Relaxed structures: amorphous Zr50Ti45Bi5 oxide

A learned potential made each cell by melting and quenching, and DFT then relaxed it at 0 K.

A cell of the glass, with its volume free (Bi2O67Ti15Zr17), relaxed in r2SCAN+rVV10:
101
Lattice="10.6131 0 0 0 10.6131 0 0 0 10.6131" pbc="T T T"
O 3.649 0.897 0.009
O 1.216 2.504 0.095
O 8.874 2.601 0.233
O 6.174 1.365 0.348
O 6.56 6.614 0.269
Bi 1.243 7.04 0.342
O 3.37 7.125 0.264
O 1.746 4.848 0.456
O 5.117 9.19 0.494
Zr 1.637 0.536 0.609
O 6.9 4.148 0.739
O 9.124 5.832 0.731
Zr 8.135 0.734 0.805
O 8.437 8.59 1.073
Ti 4.959 0.173 1.233
Zr 4.934 7.3 1.323
O 10.225 0.365 1.361
Ti 5.327 3.704 1.714
Ti 1.498 3.57 1.803
Zr 8.581 4.161 1.928
O 3.397 3.247 2.13
O 6.846 10.277 2.133
O 4.601 5.39 2.237
O 10.371 3.236 2.344
O 3.255 10.513 2.398
O 1.246 7.598 2.495
O 8.207 1.859 2.647
O 1.634 1.713 2.655
O 5.227 1.706 2.713
Ti 8.061 8.744 2.869
O 1.607 4.959 3.084
O 4.27 8.128 3.09
O 6.831 4.242 3.161
Zr 10.256 1.276 3.309
Ti 3.44 1.807 3.375
O 9.147 5.401 3.543
O 6.913 7.525 3.62
O 9.566 8.066 3.602
Zr 2.389 8.858 3.584
Ti 6.916 0.878 3.733
Ti 3.497 5.204 3.794
Zr 0.292 6.371 4.031
O 8.626 10.345 4.053
O 0.89 10.355 4.344
O 3.513 3.482 4.551
O 2.614 6.647 4.561
O 5.926 10.061 4.55
Zr 7.316 5.48 4.684
O 5.037 5.985 4.69
O 6.463 1.979 5.028
O 10.069 2.205 4.981
Zr 5.175 8.094 5.05
O 3.546 1.216 5.184
O 0.886 7.986 5.347
O 3.332 9.295 5.313
Zr 9.737 9.106 5.461
O 0.685 5.289 5.819
O 8.525 4.254 5.918
O 9.204 7.037 6.018
O 6.108 4.381 6.132
Zr 1.936 0.032 6.271
Zr 5.259 0.417 6.296
O 6.615 6.854 6.334
Zr 10.401 3.534 6.387
O 1.628 2.185 6.507
Ti 3.307 2.938 6.462
O 3.293 4.819 6.614
Zr 2.025 6.714 6.692
Zr 7.263 2.825 6.831
O 4.012 7.268 6.795
O 7.228 0.759 6.944
Ti 4.988 5.614 6.86
O 5.601 9.133 6.9
O 8.304 9.116 6.906
O 0.09 10.149 6.994
O 4.979 2.304 7.165
Ti 8.051 7.293 7.411
O 3.45 0.137 7.598
O 9.146 2.411 7.612
O 1.871 8.564 7.811
Ti 7.387 10.083 8.317
O 3.13 3.058 8.546
O 0.393 3.776 8.48
O 1.898 5.918 8.613
Bi 4.227 8.929 8.623
O 5.192 5.609 8.651
O 5.677 0.146 8.776
O 6.678 3.242 8.789
O 7.983 5.861 8.792
Ti 0.484 9.312 8.798
O 7.258 8.326 8.986
O 9.888 8.007 9.213
O 0.733 0.543 9.277
Zr 4.864 2.088 9.32
Ti 1.955 4.241 9.315
Zr 10.082 2.129 9.359
O 8.602 0.295 9.454
Ti 6.573 4.921 9.632
Ti 8.321 7.209 10.433
O 1.552 9.232 10.443
O 4.722 3.716 10.594

A cell of the glass, with its volume free (Bi2O67Ti15Zr17), relaxed in r2SCAN+rVV10:
101
Lattice="10.6536 0 0 0 10.6536 0 0 0 10.6536" pbc="T T T"
Zr 9.546 1.095 0.132
O 2.638 5.509 0.118
O 5.082 7.013 0.12
Zr 1.396 3.811 0.282
O 6.163 9.806 0.368
Ti 6.035 0.993 0.515
O 0.027 5.47 0.471
O 1.445 10.371 0.587
O 0.526 2.041 0.821
O 5.809 2.99 0.977
Ti 8.098 9.058 1.024
Ti 7.589 3.427 1.054
Zr 8.957 6.022 1.218
O 1.6 7.559 1.261
O 4.451 0.985 1.411
O 7.665 1.362 1.411
O 9.582 7.946 1.613
O 3.837 8.652 1.65
Ti 0.603 9.059 1.581
O 2.715 3.001 1.692
O 9.612 10.339 1.701
Zr 3.502 6.491 1.822
O 9.282 3.618 1.881
Zr 1.997 1.061 2.119
Ti 4.472 2.805 2.342
O 4.561 4.69 2.345
O 7.362 4.898 2.453
O 7.314 9.22 2.674
O 1.459 9.759 3.089
O 2.288 5.796 3.207
O 9.575 5.983 3.219
O 5.097 6.991 3.317
O 0.631 1.576 3.414
Bi 4.965 9.13 3.544
O 3.514 1.565 3.659
Ti 9.057 4.155 3.665
Bi 8.694 10.602 3.731
O 5.713 2.909 3.929
Zr 5.823 5.176 3.929
O 8.875 2.364 4.414
O 9.941 8.903 4.357
O 0.099 4.159 4.472
Ti 9.71 7.117 4.636
O 7.668 4.499 4.95
O 3.246 8.659 4.873
Ti 0.318 2.324 5.023
O 7.86 7.301 4.985
O 6.726 0.677 5.147
O 4.009 4.468 5.051
Zr 2.004 5.239 5.062
O 0.933 7.19 5.149
Zr 1.283 9.182 5.19
Zr 4.104 2.393 5.434
Ti 7.21 2.416 5.386
O 2.017 2.825 5.508
O 10.58 0.416 5.598
O 5.633 8.906 5.835
O 5.86 5.866 5.971
O 9.585 6.051 6.194
Ti 7.685 6.165 6.362
O 3.153 6.272 6.512
O 5.929 3.171 6.559
O 4.639 0.863 6.811
O 10.466 2.485 6.937
Zr 3.955 8.154 6.908
Ti 6.187 10.217 6.917
O 1.113 4.782 6.981
O 8.052 1.865 7.06
Ti 4.581 5.07 7.097
O 2.287 9.307 7.059
Ti 9.669 0.649 7.221
O 3.517 3.383 7.356
O 8.04 10.02 7.386
O 10.464 9.416 7.47
O 2.021 1.183 7.759
Ti 1.506 3.028 7.784
O 8.267 4.655 7.757
Ti 10.125 5.056 7.804
O 7.568 7.227 7.943
O 4.841 6.665 8.136
O 5.267 9.312 8.278
Zr 7.156 3.102 8.437
Zr 3.914 1.641 8.627
O 5.647 4.465 8.727
O 10.266 6.63 8.689
Zr 9.054 8.561 8.673
Zr 1.508 10.03 8.87
O 10.409 0.762 8.961
O 0.294 3.888 9.088
O 5.867 1.554 9.35
O 2.716 8.158 9.298
O 2.533 2.898 9.536
Zr 6.375 6.282 9.481
O 3.403 0.001 9.64
O 8.352 2.571 10.02
Zr 1.254 6.898 10.027
O 0.164 8.699 9.968
O 8.517 10.002 10.078
Zr 4.392 8.948 10.391
O 7.63 4.913 10.546
O 7.899 7.472 10.576

A cell of the glass, with its volume free (Bi2O65Ti15Zr16), relaxed in r2SCAN+rVV10:
98
Lattice="10.4347 0 0 0 10.4347 0 0 0 10.4347" pbc="T T T"
O 0.994 0.12 0.269
Zr 3.149 6.439 0.324
O 5.165 7.178 0.292
O 2.973 8.64 0.282
Zr 8.975 8.844 0.287
Ti 8.36 5.253 0.419
Zr 5.327 4.125 0.451
O 1.546 5.149 0.567
O 8.059 6.996 0.575
Zr 4.995 9.234 0.643
O 0.458 2.679 0.74
O 8.681 0.412 1.055
O 6.166 0.547 1.449
Ti 1.925 1.728 1.465
O 7.005 4.531 1.65
O 3.288 0.296 1.702
O 9.427 4.834 1.837
O 4.171 5.183 1.812
Zr 1.607 9.184 1.906
O 4.82 2.73 1.983
O 2.169 7 2.136
O 10.124 8.463 2.115
O 2.231 3.195 2.503
Zr 0.978 4.865 2.459
O 4.876 9.042 2.693
Ti 7.83 0.37 2.782
O 7.678 8.837 2.831
O 1.123 0.795 2.905
Zr 4.742 0.907 2.971
O 7.562 2.279 3.125
Ti 8.17 3.938 3.092
Ti 3.995 3.926 3.259
O 10.067 3.43 3.675
Ti 9.313 7.69 3.673
O 2.296 8.793 3.741
O 9.264 0.391 3.775
Ti 3.108 6.973 3.821
O 2.632 5.167 3.902
O 10.305 6.086 3.915
Ti 6.132 8.587 4.021
O 6.322 0.166 4.091
O 4.955 6.948 4.171
O 5.447 4.226 4.287
Ti 0.015 1.681 4.372
O 3.87 2.189 4.392
O 8.039 4.66 4.781
O 7.579 7.296 4.763
O 10.055 8.582 4.939
O 2.15 7.044 5.442
O 1.189 3.067 5.538
Zr 6.136 5.637 5.541
O 3.286 10.289 5.551
O 9.099 1.947 5.707
Zr 10.123 4.591 5.677
Zr 1.621 9.097 5.679
O 0.842 0.627 5.809
Bi 6.674 2.023 5.81
O 5.583 8.894 5.769
Zr 2.737 1.787 6.08
O 4.34 5.772 6.642
O 9.641 6.564 6.563
Ti 8.282 7.844 6.566
O 8.162 9.641 6.572
O 6.438 3.951 6.923
O 5.013 1.066 7.043
Ti 4.547 9.617 7.019
Ti 2.808 6.441 7.087
O 6.856 6.75 7.15
Zr 9.522 0.553 7.205
O 1.241 5.295 7.233
O 2.93 8.458 7.232
O 9.072 4.049 7.337
O 0.43 9.143 7.526
O 3.237 2.944 7.653
O 7.617 1.681 7.805
O 2.819 0.398 8.161
Ti 7.649 3.594 8.285
O 5.186 8.499 8.375
O 0.215 1.802 8.542
Zr 10.405 6.679 8.488
O 8.572 7.782 8.599
Ti 4.106 1.73 8.859
O 2.121 6.945 8.896
Zr 1.847 9.244 9.004
Zr 6.569 7.264 9.142
O 8.94 0.006 9.193
Bi 1.664 3.748 9.166
O 5.747 2.613 9.508
O 6.893 5.059 9.504
O 4.994 0.272 9.646
O 3.889 4.906 9.628
O 9.7 5.213 9.565
Zr 7.029 0.899 9.919
O 8.339 2.62 10.045
O 0.297 8.138 10.021
Ti 9.927 1.484 10.189
O 6.928 9.144 10.211
O 3 2.278 10.266

A cell of the glass, with its volume free (Bi2O67Ti15Zr17), relaxed in r2SCAN+rVV10:
101
Lattice="10.6424 0 0 0 10.6424 0 0 0 10.6424" pbc="T T T"
O 2.068 0.783 0.092
Ti 7.851 4.991 0.119
O 7.15 1.593 0.197
O 5.584 7.342 0.152
O 9.969 0.965 0.336
Bi 3.849 5.853 0.301
O 10.602 7.99 0.38
Ti 2.761 9.603 0.384
O 4.708 1.748 0.598
Ti 2.918 2.261 0.608
O 2.519 7.749 0.585
O 1.199 3.214 0.81
O 9.948 5.208 1.217
Ti 8.824 1.839 1.271
Ti 5.921 3.108 1.385
O 8.174 8.7 1.417
O 7.412 6.069 1.534
O 5.731 10.039 1.69
O 7.681 3.657 1.792
Zr 0.752 6.809 1.827
O 4.755 4.315 1.984
Zr 6.35 7.81 2.072
O 2.845 9.922 2.175
O 2.227 5.333 2.298
O 2.837 2.225 2.468
O 8.127 0.562 2.612
O 9.838 2.558 2.726
Zr 1.117 3.422 2.835
O 4.594 7.064 2.754
O 5.726 2.026 2.918
O 9.73 7.25 2.993
Zr 8.61 5.396 3.125
O 0.121 10.188 3.127
Ti 6.384 0.259 3.165
Zr 9.051 9.181 3.26
Zr 3.842 5.458 3.603
O 1.577 7.852 3.562
Ti 1.78 9.798 3.647
O 0.019 4.931 3.799
O 7.227 6.789 3.835
O 6.872 9.185 3.847
Zr 4.022 2.188 4.204
O 2.584 3.817 4.38
O 8.045 3.862 4.522
O 2.586 0.652 4.593
O 5.097 4.155 4.644
O 0.63 2.531 4.745
Ti 9.418 2.485 4.654
O 5.335 0.569 4.766
O 2.702 6.151 5.257
O 8.838 0.994 5.369
O 8.986 8.843 5.362
Ti 1.363 7.512 5.527
Zr 1.004 4.481 5.639
O 1.609 9.328 5.587
Zr 6.995 7.947 5.657
Zr 6.578 4.249 6.031
O 7.64 6.037 6.129
O 0.006 6.349 6.058
O 3.833 1.979 6.281
O 9.91 3.586 6.344
O 5.096 7.15 6.341
Ti 2.38 0.313 6.486
Ti 5.425 0.617 6.67
O 6.784 10.046 6.66
O 6.443 2.371 6.758
Zr 9 10.249 6.934
Ti 3.716 6.147 7.044
O 3.947 10.124 6.956
O 0.341 0.261 7.11
O 2.154 7.42 7.231
O 2.242 4.526 7.279
O 4.847 4.591 7.383
Zr 9.006 6.26 7.634
O 7.858 8.057 7.653
O 7.854 4.245 7.927
Zr 3.395 3.09 7.993
O 2.327 1.333 8.104
Ti 9.639 3.231 8.094
O 8.654 1.638 8.173
O 10.259 7.647 8.453
O 10.302 4.977 8.612
O 5.465 1.19 8.727
Bi 5.516 8.282 8.842
Zr 6.976 2.562 8.867
O 3.686 6.678 8.866
O 9.482 10.009 8.958
O 0.468 2.717 9.064
Zr 0.54 0.595 9.197
Zr 1.432 7.454 9.194
O 1.633 9.438 9.432
O 8.213 6.456 9.675
O 3.356 3.553 9.934
O 6.956 9.627 9.861
Zr 8.864 8.456 10.063
O 4.304 9.749 10.082
O 8.943 3.463 10.227
O 6.28 4.103 10.252
Ti 0.189 4.317 10.366
O 1.392 5.723 10.389
Ti 5.796 0.233 10.551

A cell of the glass, with its volume free (Bi2O67Ti15Zr17), relaxed in r2SCAN+rVV10:
101
Lattice="10.682 0 0 0 10.682 0 0 0 10.682" pbc="T T T"
Zr 7.361 4.063 0.079
O 4.997 4.822 0.052
O 0.897 2.171 0.512
O 0.65 5.063 0.641
Zr 8.16 7.291 0.789
O 0.08 9.961 0.902
O 6.224 2.611 1.121
O 9.149 3.84 1.131
O 6.202 8.083 1.093
Ti 4.265 3.32 1.203
Ti 5.045 6.334 1.231
Bi 2.034 8.136 1.227
O 6.936 5.645 1.551
O 2.591 3.838 1.859
O 3.717 9.33 1.894
O 3.627 1.639 2.054
Ti 1.678 2.101 2.137
O 3.421 6.571 2.08
O 8.461 8.925 2.154
O 6.006 10.607 2.207
O 9.161 6.387 2.319
Zr 10.517 4.884 2.446
O 4.845 4.635 2.54
Ti 7.045 1.743 2.603
O 8.646 0.993 2.658
Ti 6.794 9.045 2.847
Zr 10.223 10.116 2.813
O 1.212 0.567 3.044
O 0.913 8.532 3.044
Zr 4.181 0.072 3.29
O 0.466 3.037 3.262
O 7.153 3.468 3.436
Ti 3.076 5.076 3.392
O 1.33 5.725 3.504
O 6.243 7.344 3.486
Zr 7.546 5.523 3.571
O 5.92 1.39 4.184
O 3.528 3.407 4.396
O 9.341 4.569 4.449
O 7.433 9.65 4.544
O 4.644 9.125 4.582
O 3.661 6.223 4.677
Zr 5.552 3.496 4.899
O 8.578 6.782 4.945
O 6.092 5.402 5.023
O 3.506 0.709 5.107
Ti 5.089 7.316 5.111
Bi 1.33 7.691 5.068
O 10.089 9.048 5.131
Zr 10.333 2.787 5.161
O 9.301 1.06 5.4
Ti 8.282 8.473 5.783
Zr 7.271 0.738 5.865
O 1.391 3.862 5.973
O 0.95 1.43 6.05
Zr 2.796 2.318 6.066
O 7.096 2.788 6.062
Ti 9.188 5.596 6.287
O 6.5 7.762 6.318
O 1.766 9.545 6.282
O 3.78 7.791 6.562
O 0.31 6.245 6.736
Zr 3.85 9.918 6.676
Zr 10.63 10.462 6.709
O 4.523 3.269 6.804
O 9.699 3.734 6.887
O 8.392 9.854 6.994
O 5.81 10.592 7.015
O 7.675 5.091 7.207
O 8.849 7.252 7.394
O 3.087 1.059 7.734
Ti 1.025 4.578 7.663
Ti 7.952 3.188 7.798
O 7.846 1.351 7.88
O 2.724 5.124 8.152
Zr 6.946 6.857 8.182
O 10.537 8.967 8.163
O 5.132 5.968 8.278
Zr 3.444 7.183 8.502
O 3.957 9.176 8.624
Zr 4.498 4.027 8.684
Ti 10.518 7.19 8.69
Ti 7.014 10.461 8.734
O 0.333 0.534 8.799
O 1.063 3.145 8.827
O 6.447 3.496 8.934
O 10.44 5.28 8.967
O 6.613 8.637 9.128
O 1.569 7.345 9.185
Zr 2.13 1.303 9.521
O 8.86 3.313 9.463
Ti 10.129 9.887 9.847
O 5.779 0.358 9.865
O 7.687 5.997 9.905
O 8.479 10.419 9.933
O 3.622 2.789 10.1
Ti 10.553 3.8 10.277
O 9.71 7.861 10.255
O 4.148 7.389 10.483
O 2.843 10.445 10.491
Zr 4.711 9.493 10.553
